Relaxed surfaces of Gd2SiO5 (P21/c)

Miller indices refer to the conventional cell with roughly a = 9.1 Å, b = 7.0 Å, c = 6.7 Å, beta = 107.5°. A slab's termination, or an adsorbate's site, needn't be the most stable one. Unless it was free, the lattice is the bulk crystal's, which may come from another functional.

A (100) slab (16 Gd, 40 O and 8 Si atoms), relaxed in r2SCAN+rVV10:
64
Lattice="6.7365 0 0 0 6.9973 0 0 0 31.0952" pbc="T T F"
O 2.079 4.98 7.838
O 5.447 5.516 7.838
O 0.872 0.515 7.869
O 4.24 2.984 7.869
Gd 5.388 0.754 8.051
Gd 2.02 2.745 8.051
Si 5.27 4.088 8.52
Si 1.902 6.408 8.52
O 3.212 0.434 8.633
O 6.58 3.064 8.633
O 5.439 0.816 10.224
O 2.071 2.683 10.224
O 5.013 4.357 10.166
O 1.645 6.139 10.166
Gd 3.197 0.843 10.962
Gd 6.565 2.656 10.962
Gd 2.886 4.407 11.426
Gd 6.254 6.089 11.426
O 1 0.979 12.194
O 4.369 2.519 12.194
O 0.703 4.333 12.214
O 4.072 6.163 12.214
Si 0.823 0.619 13.781
Si 4.191 2.88 13.781
O 2.966 3.982 13.765
O 6.334 6.514 13.765
O 5.398 3.795 14.367
O 2.029 6.701 14.367
Gd 0.883 4.52 14.564
Gd 4.252 5.976 14.564
O 3.985 1.605 14.722
O 0.617 1.893 14.722
O 6.12 5.104 16.373
O 2.752 5.392 16.373
Gd 2.485 1.022 16.532
Gd 5.853 2.477 16.532
O 4.707 0.297 16.728
O 1.339 3.202 16.728
O 0.403 0.484 17.331
O 3.771 3.015 17.331
Si 2.545 4.117 17.314
Si 5.914 6.379 17.314
O 2.665 0.835 18.881
O 6.033 2.664 18.881
O 2.368 4.478 18.901
O 5.736 6.018 18.901
Gd 0.483 0.908 19.67
Gd 3.851 2.591 19.67
Gd 0.171 4.341 20.133
Gd 3.54 6.155 20.133
O 5.092 0.858 20.93
O 1.723 2.641 20.93
O 4.666 4.314 20.871
O 1.297 6.181 20.871
O 0.156 3.933 22.462
O 3.524 6.563 22.462
Si 4.835 0.59 22.576
Si 1.467 2.909 22.576
Gd 4.716 4.252 23.044
Gd 1.348 6.244 23.044
O 2.496 4.013 23.226
O 5.864 6.483 23.226
O 1.29 1.481 23.257
O 4.658 2.017 23.257

A (10-1) slab (16 Gd, 40 O and 8 Si atoms), relaxed in r2SCAN+rVV10:
64
Lattice="6.9973 0 0 0 9.582 0 0 0 26.8725" pbc="T T F"
O 6.365 7.54 7.711
O 2.049 8.439 8.052
O 3.292 1.484 8.204
O 4.325 4.124 8.201
O 0.791 4.151 8.474
Gd 4.213 8.872 8.474
Si 0.566 8.174 8.656
Gd 6.062 5.524 8.757
Si 4.115 2.676 8.955
Gd 1.044 2.048 9.183
Gd 2.535 5.328 9.228
O 6.826 9.501 9.287
O 4.24 6.812 9.413
O 5.499 2.135 9.565
O 0.802 6.946 9.769
O 2.967 3.144 10.077
O 3.999 9.191 10.674
O 1.557 0.796 11.187
O 0.355 3.01 11.241
O 6.012 5.401 11.162
Gd 6.036 0.824 11.48
O 2.642 5.538 11.468
Gd 4.358 7.025 11.684
Si 2.882 0.141 11.783
Si 6.39 4.058 12.031
Gd 0.854 6.769 12.171
Gd 2.493 3.381 12.29
O 6.15 8.242 12.357
O 3.796 1.193 12.604
O 5.074 3.359 12.589
O 2.561 8.36 12.651
O 0.454 4.64 13.146
O 6.543 1.011 13.728
O 4.436 6.873 14.223
O 1.923 2.292 14.285
O 3.201 4.457 14.27
O 0.847 6.991 14.517
Gd 4.504 2.27 14.584
Gd 6.143 8.464 14.703
Si 0.607 1.593 14.843
Si 4.115 5.51 15.09
Gd 2.64 8.208 15.19
O 4.355 0.113 15.406
Gd 0.961 4.828 15.394
O 6.642 2.641 15.633
O 0.985 0.25 15.712
O 5.44 4.855 15.687
O 2.998 6.042 16.2
O 4.03 2.507 16.797
O 6.195 8.287 17.105
O 1.499 3.516 17.309
O 2.757 8.421 17.461
Gd 4.462 0.323 17.646
O 0.17 5.732 17.587
Gd 5.953 3.603 17.691
Si 2.882 2.975 17.919
Gd 0.936 0.128 18.117
Si 6.43 7.059 18.219
O 6.206 1.501 18.4
Gd 2.784 6.362 18.399
O 2.672 1.527 18.672
O 3.706 4.168 18.67
O 4.948 6.796 18.822
O 0.633 7.694 19.162

A (010) slab (16 Gd, 40 O and 8 Si atoms), relaxed in r2SCAN+rVV10:
64
Lattice="6.7365 0 0 2.7173 8.6984 0 0 0 29.6868" pbc="T T F"
O 8.224 8.09 7.806
O 8.213 5.388 8.595
O 4.251 3.324 8.717
Gd 6.326 4.086 8.849
Gd 4.418 1.056 8.917
Si 8.398 6.977 8.931
O 6.474 1.853 9.134
O 2.19 0.896 9.393
O 3.041 6.963 9.899
O 7.266 7.439 10.038
Si 0.977 1.661 10.164
Gd 3.161 4.592 10.204
O 5.399 5.336 10.388
O 1.178 3.267 10.556
Gd 5.112 7.686 10.782
O 4.149 0.829 11.26
O 0.673 0.775 11.484
O 4.377 3.399 12.077
Gd 8.547 7.686 12.071
Gd 6.612 4.57 12.244
O 2.019 5.376 12.183
Si 4.262 1.828 12.501
O 6.479 6.918 12.693
O 4.031 7.462 12.854
O 5.455 1.302 13.453
O 2.991 1.785 13.543
Si 5.249 6.916 13.783
O 7.459 3.352 13.933
Gd 2.898 4.14 13.891
Gd 0.9 1.021 14.115
O 5.109 5.325 14.115
O 8.778 7.881 14.644
O 5.41 7.881 15.043
Gd 4.268 1.021 15.572
O 1.741 5.325 15.572
O 4.091 3.352 15.754
Gd 6.266 4.14 15.796
Si 8.618 6.916 15.904
O 6.359 1.785 16.144
O 2.086 1.302 16.234
O 7.399 7.462 16.832
O 3.111 6.918 16.994
Si 0.893 1.828 17.186
Gd 3.244 4.57 17.443
O 5.387 5.376 17.504
O 7.746 3.399 17.61
Gd 5.179 7.686 17.616
O 4.041 0.775 18.203
O 0.781 0.829 18.426
Gd 8.481 7.686 18.905
O 4.546 3.267 19.131
O 2.031 5.336 19.299
Si 4.345 1.661 19.523
Gd 6.529 4.592 19.483
O 3.898 7.439 19.649
O 6.409 6.963 19.788
O 5.558 0.896 20.294
O 3.106 1.853 20.553
Gd 1.05 1.056 20.77
Gd 2.957 4.086 20.838
Si 5.03 6.977 20.756
O 7.619 3.324 20.97
O 4.845 5.388 21.092
O 4.856 8.09 21.881

A (10-2) slab (32 Gd, 80 O and 16 Si atoms), relaxed in r2SCAN+rVV10:
128
Lattice="6.9973 0 0 0 17.4454 0 0 0 29.6547" pbc="T T F"
O 0.425 1.104 7.74
O 3.074 9.827 7.74
Si 6.321 1.578 8.811
O 5.938 3.195 8.79
Si 4.175 10.3 8.811
O 4.558 11.918 8.79
Gd 2.333 1.07 8.88
Gd 1.166 9.792 8.88
O 4.96 0.697 9.042
O 2.561 3.25 9.044
O 5.536 9.42 9.042
O 0.938 11.973 9.044
O 3.956 6.668 9.44
O 6.54 15.39 9.44
Gd 4.288 4.433 9.717
Gd 6.207 13.155 9.717
O 1.407 7.671 9.982
O 2.092 16.393 9.982
Gd 0.755 4.002 10.078
Gd 2.744 12.725 10.078
O 0.376 1.635 10.154
O 3.123 10.358 10.154
Si 2.757 6.946 10.527
Si 0.741 15.669 10.527
Gd 5.801 7.754 10.652
Gd 4.695 16.477 10.652
O 6.116 5.446 10.75
O 4.38 14.169 10.75
O 3.113 1.142 11.13
O 2.416 5.432 11.109
O 0.386 9.864 11.13
O 1.083 14.154 11.109
O 3.605 7.785 11.678
O 6.891 16.508 11.678
O 4.425 3.449 11.902
O 6.071 12.171 11.902
Si 4.068 1.868 12.229
Si 6.428 10.59 12.229
Gd 0.979 1.167 12.267
O 0.779 3.469 12.265
Gd 2.52 9.89 12.267
O 2.72 12.192 12.265
O 5.373 0.975 12.486
O 5.123 9.697 12.486
O 6.472 7.171 12.822
O 4.024 15.894 12.822
Gd 6.103 4.833 12.962
Gd 4.393 13.556 12.962
Gd 2.599 4.4 13.323
Gd 0.9 13.123 13.323
O 3.012 2.049 13.478
O 0.487 10.771 13.478
O 1.923 8.121 13.759
O 1.576 16.844 13.759
Si 0.594 7.286 14.036
Gd 4.466 7.999 14.033
Si 2.905 16.009 14.036
Gd 6.03 16.722 14.033
O 4.313 5.691 14.057
O 6.183 14.414 14.057
O 0.921 5.705 14.365
O 2.578 14.428 14.365
O 0.3 1.468 14.474
O 3.198 10.19 14.474
O 6.697 8.009 15.181
O 3.799 16.731 15.181
O 6.076 3.771 15.29
O 4.42 12.494 15.29
Gd 2.531 1.477 15.622
Si 6.403 2.19 15.62
O 2.684 3.785 15.598
Gd 0.968 10.2 15.622
Si 4.093 10.913 15.62
O 0.815 12.508 15.598
O 5.074 1.356 15.897
O 5.422 10.078 15.897
O 3.986 7.428 16.177
O 6.51 16.15 16.177
Gd 4.399 5.076 16.332
Gd 6.097 13.799 16.332
Gd 0.894 4.643 16.693
Gd 2.604 13.366 16.693
O 0.525 2.305 16.833
O 2.973 11.028 16.833
O 1.625 8.501 17.168
O 1.874 17.224 17.168
O 6.218 6.007 17.39
Si 2.929 7.609 17.426
Gd 6.019 8.309 17.388
O 4.278 14.73 17.39
Si 0.569 16.331 17.426
Gd 4.477 17.032 17.388
O 2.572 6.028 17.753
O 0.926 14.75 17.753
O 3.392 1.691 17.977
O 0.107 10.414 17.977
O 4.582 4.044 18.546
O 3.885 8.334 18.526
O 5.914 12.767 18.546
O 6.611 17.057 18.526
O 0.882 4.03 18.905
O 2.617 12.752 18.905
Gd 1.196 1.722 19.004
Gd 2.303 10.445 19.004
Si 4.24 2.53 19.128
Si 6.256 11.253 19.128
O 6.623 7.842 19.501
O 3.873 16.564 19.501
Gd 6.243 5.474 19.577
Gd 4.253 14.197 19.577
O 5.59 1.805 19.673
O 4.906 10.528 19.673
Gd 2.709 5.043 19.938
Gd 0.789 13.766 19.938
O 3.042 2.809 20.215
O 0.457 11.531 20.215
O 1.46 0.056 20.614
O 4.437 6.226 20.612
O 2.039 8.779 20.614
O 6.059 14.949 20.612
Si 0.677 7.899 20.844
Gd 4.665 8.407 20.775
Si 2.821 16.621 20.844
Gd 5.831 17.129 20.775
O 1.06 6.281 20.865
O 2.438 15.004 20.865
O 6.573 8.372 21.916
O 3.922 17.094 21.916

A (011) slab (24 Gd, 60 O and 12 Si atoms), relaxed in r2SCAN+rVV10:
96
Lattice="9.1129 0 0 -2.0087 9.503 0 0 0 28.9946" pbc="T T F"
O 5.73 1.769 7.806
Gd 0.235 6.267 7.972
Gd 3.155 9.189 8.15
O 2.29 7.101 8.163
O 0.86 1.172 8.31
O 0.427 3.985 8.34
Gd 7.948 2.011 8.652
O 7.267 6.161 8.737
O 5.336 9.149 8.699
O -0.172 8.206 8.886
Gd 4.384 3.025 9.116
Si 1.825 0.285 9.188
O 3.403 0.838 9.177
O 4.676 5.377 9.313
O 6.565 3.666 9.488
Si 6.27 5.293 9.619
Si 0.86 4.078 9.915
O 0.647 5.711 10.168
O 2.452 3.964 10.303
Gd 2.868 6.503 10.319
Si 5.164 9.083 10.324
O 3.53 8.797 10.428
O 1.512 0.253 10.813
O 7.5 1.125 10.761
O -0.046 3.086 10.788
Gd -0.776 7.307 11.111
O 6.606 5.475 11.205
O 6.019 8.052 11.182
O 4.713 2.54 11.257
Gd 3.728 0.5 11.628
O 1.37 7.775 11.821
Gd 6.874 3.174 11.854
O 3.701 6.052 12.396
Gd 0.224 1.12 12.472
Gd 3.283 3.843 12.611
O 2.373 1.804 12.959
O -0.943 5.745 13.132
O -1.397 8.358 13.127
Gd 5.892 6.515 13.169
O 5.491 4.07 13.436
O 7.139 1.199 13.45
O -0.364 3.146 13.527
O 4.619 0.295 13.841
Gd 2.302 7.28 13.786
Si -0.077 4.69 13.941
O 1.522 5.058 13.91
O 4.504 8.088 14.088
Si 6.201 0.197 14.269
Si -1.106 8.505 14.724
O 0.59 0.613 14.906
O 3.573 3.643 15.084
Si 5.172 4.012 15.053
Gd 2.792 1.421 15.208
O 0.475 8.407 15.153
O 5.458 5.556 15.467
O 7.068 7.503 15.543
O -0.397 4.632 15.558
Gd 8.316 2.186 15.824
O 6.492 0.344 15.866
O 6.038 2.957 15.862
O 2.722 6.897 16.034
Gd 1.812 4.858 16.383
Gd 4.87 7.582 16.521
O 1.393 2.649 16.598
Gd 7.334 5.527 17.14
O 3.724 0.927 17.173
Gd 1.366 8.202 17.366
O 0.381 6.161 17.737
O 8.188 0.649 17.811
O 7.601 3.226 17.789
Gd 5.871 1.395 17.882
O 5.141 5.616 18.206
O 6.708 7.576 18.232
O 3.583 8.448 18.181
O -0.444 9.408 18.566
Gd 2.226 2.199 18.675
O 2.643 4.738 18.691
Si 7.034 9.121 18.669
O 4.448 2.991 18.825
Si 4.235 4.624 19.079
Si 7.937 3.409 19.375
O 7.642 5.036 19.506
O 0.419 3.325 19.68
O 1.691 7.864 19.817
Si 3.27 8.417 19.806
Gd 0.711 5.677 19.878
O 5.267 0.496 20.107
O 6.941 2.541 20.259
Gd 6.259 6.69 20.342
O 6.862 9.055 20.294
O 4.667 4.716 20.653
O 4.234 7.53 20.683
O 2.805 1.6 20.831
Gd -0.07 9.016 20.844
Gd 4.86 2.435 21.022
O -0.636 6.933 21.188

A (110) slab (16 Gd, 40 O and 8 Si atoms), relaxed in r2SCAN+rVV10 with the first 28 atoms held:
64
Lattice="6.7365 0 0 2.7173 11.1635 0 0 0 28.1997" pbc="T T F"
Gd 3.22 4.113 11.905
O 4.068 7.871 11.874
O 6.5 7.289 12.117
O 6.322 1.086 12.617
Gd 4.239 0.135 12.685
O 1 3.219 12.749
O 2.025 5.851 12.806
Si 5.268 7.985 12.96
O 2.017 0.724 13.133
O 8.845 9.314 13.142
Gd 6.588 5.218 13.278
O 5.476 9.51 13.385
Si 0.818 1.76 13.477
O 4.368 4.203 13.971
O 5.086 6.961 14.229
Si 8.636 9.403 14.722
O 3.977 1.654 14.814
Gd 2.865 5.946 14.921
O 0.609 1.849 15.058
O 7.436 10.439 15.066
Si 4.186 3.178 15.24
O 7.429 5.312 15.394
O 8.454 7.944 15.451
Gd 5.215 11.029 15.515
O 3.131 10.077 15.583
O 2.954 3.874 16.083
O 5.386 3.292 16.326
Gd 6.234 7.05 16.295
O 2.707 3.807 8.161
O 6.844 11.088 8.644
Si 1.989 4.775 9.22
O 7.329 5.616 9.159
Gd 2.838 1.664 9.288
O 6.583 8.373 9.515
Si 6.936 9.943 9.765
O 3.077 5.824 10.008
Gd 5.461 6.502 10.005
O 0.921 0.974 10.081
O 1.665 3.628 10.379
O 8.381 9.847 10.607
Gd 6.382 2.604 10.821
O 5.85 10.512 10.897
O 4.127 2.103 11.115
Gd 1.858 7.558 11.266
O 5.435 4.708 11.374
Gd 3.687 10.471 11.578
Gd 5.767 0.693 16.622
O 4.018 6.455 16.825
Gd 7.595 3.606 16.934
O 5.327 9.06 17.085
O 3.604 0.651 17.303
Gd 3.072 8.559 17.378
O 1.073 1.317 17.593
O 7.789 7.535 17.821
O 8.533 10.19 18.119
Gd 3.993 4.662 18.195
O 6.377 5.34 18.191
Si 2.519 1.22 18.435
O 2.872 2.79 18.685
Gd 6.616 9.499 18.912
O 2.124 5.545 19.039
Si 7.464 6.388 18.98
O 2.609 0.075 19.555
O 6.747 7.356 20.039
